Relaxed structures from a DFT study of a free-standing 1.84 nm thick (111) film of CoSi2 (Fm-3m); 18 atomic layers, both faces Si-terminated and cut 0.77 Å above the next Co layer, with 8.2 F atoms/nm² adsorbed in an ordered layer on the top face

They can include metastable forms, forms that only their symmetry keeps from distorting, and reference structures, such as a clean host or a free molecule. Many lattices were held, and may come from another functional.

A film (6 Co, 1 F and 12 Si atoms), relaxed in PBEsol:
19
Lattice="3.757 0 0 1.8785 3.2536 0 0 0 31.9" pbc="T T F"
Si 1.888 1.12 7.629
Co 3.767 0.035 8.276
Si 3.767 2.205 9.032
Si 3.768 0.042 10.566
Co 3.768 2.212 11.337
Si 1.89 1.129 12.076
Si 3.776 2.231 13.645
Co 1.898 1.148 14.381
Si 3.777 0.064 15.152
Si 1.906 1.161 16.681
Co 3.785 0.078 17.452
Si 3.785 2.248 18.205
Si 3.79 0.087 19.735
Co 3.789 2.257 20.534
Si 1.913 1.174 21.167
Si 3.852 2.3 22.872
Co 1.975 1.216 23.4
Si 0.098 0.133 24.167
F 0.092 0.131 25.781

A film (6 Co, 1 F and 12 Si atoms), relaxed in PBEsol:
19
Lattice="3.757 0 0 1.8785 3.2536 0 0 0 31.9" pbc="T T F"
Si 1.885 1.09 7.641
Co 0.006 0.005 8.287
Si 3.764 2.175 9.043
Si 0.008 0.013 10.578
Co 3.765 2.183 11.348
Si 1.887 1.1 12.086
Si 3.777 2.21 13.656
Co 1.899 1.127 14.39
Si 3.778 0.044 15.161
Si 1.909 1.15 16.691
Co 3.788 0.068 17.464
Si 3.788 2.239 18.217
Si 3.787 0.084 19.746
Co 3.783 2.252 20.548
Si 1.91 1.172 21.171
Si 3.94 2.37 22.886
Co 2.064 1.288 23.395
Si 0.19 0.208 24.18
F 0.153 0.191 25.792

A film (6 Co, 1 F and 12 Si atoms), relaxed in PBEsol:
19
Lattice="3.757 0 0 1.8785 3.2536 0 0 0 31.9" pbc="T T F"
Si 1.874 1.14 7.667
Co 3.752 0.056 8.313
Si 3.752 2.224 9.072
Si 3.752 0.054 10.605
Co 3.752 2.223 11.377
Si 1.874 1.14 12.117
Si 3.752 2.237 13.686
Co 1.874 1.153 14.42
Si 3.752 0.072 15.188
Si 1.874 1.183 16.719
Co 3.752 0.103 17.493
Si 3.752 2.274 18.267
Si 3.752 0.122 19.754
Co 3.752 2.296 20.623
Si 1.874 1.201 21.149
Si 3.752 1.356 22.887
Co 1.874 0.253 23.17
Si 1.874 2.418 24.182
F 1.874 2.448 25.789

A film (6 Co, 1 F and 12 Si atoms), relaxed in r2SCAN:
19
Lattice="3.757 0 0 1.8785 3.2536 0 0 0 31.9" pbc="T T F"
Si 1.874 1.142 7.657
Co 3.752 0.056 8.306
Si 3.752 2.225 9.071
Si 3.752 0.062 10.593
Co 3.752 2.232 11.374
Si 1.874 1.149 12.122
Si 3.752 2.247 13.68
Co 1.874 1.163 14.423
Si 3.752 0.08 15.193
Si 1.874 1.17 16.723
Co 3.752 0.086 17.496
Si 3.752 2.258 18.27
Si 3.752 0.097 19.758
Co 3.752 2.273 20.619
Si 1.874 1.172 21.148
Si 3.752 1.375 22.906
Co 1.874 0.269 23.179
Si 1.874 2.427 24.182
F 1.874 2.468 25.778

A film (6 Co, 1 F and 12 Si atoms), relaxed in r2SCAN:
19
Lattice="3.757 0 0 1.8785 3.2536 0 0 0 31.9" pbc="T T F"
Si 1.887 1.088 7.668
Co 0.008 0.004 8.32
Si 3.765 2.173 9.081
Si 0.008 0.004 10.607
Co 3.765 2.173 11.384
Si 1.887 1.088 12.126
Si 3.765 2.173 13.689
Co 1.887 1.088 14.429
Si 0.008 0.004 15.2
Si 1.887 1.088 16.728
Co 0.008 0.004 17.504
Si 3.765 2.173 18.266
Si 0.008 0.004 19.786
Co 3.765 2.173 20.59
Si 1.887 1.088 21.231
Si 3.765 2.173 22.928
Co 1.887 1.088 23.457
Si 0.008 0.004 24.192
F 0.008 0.004 25.798
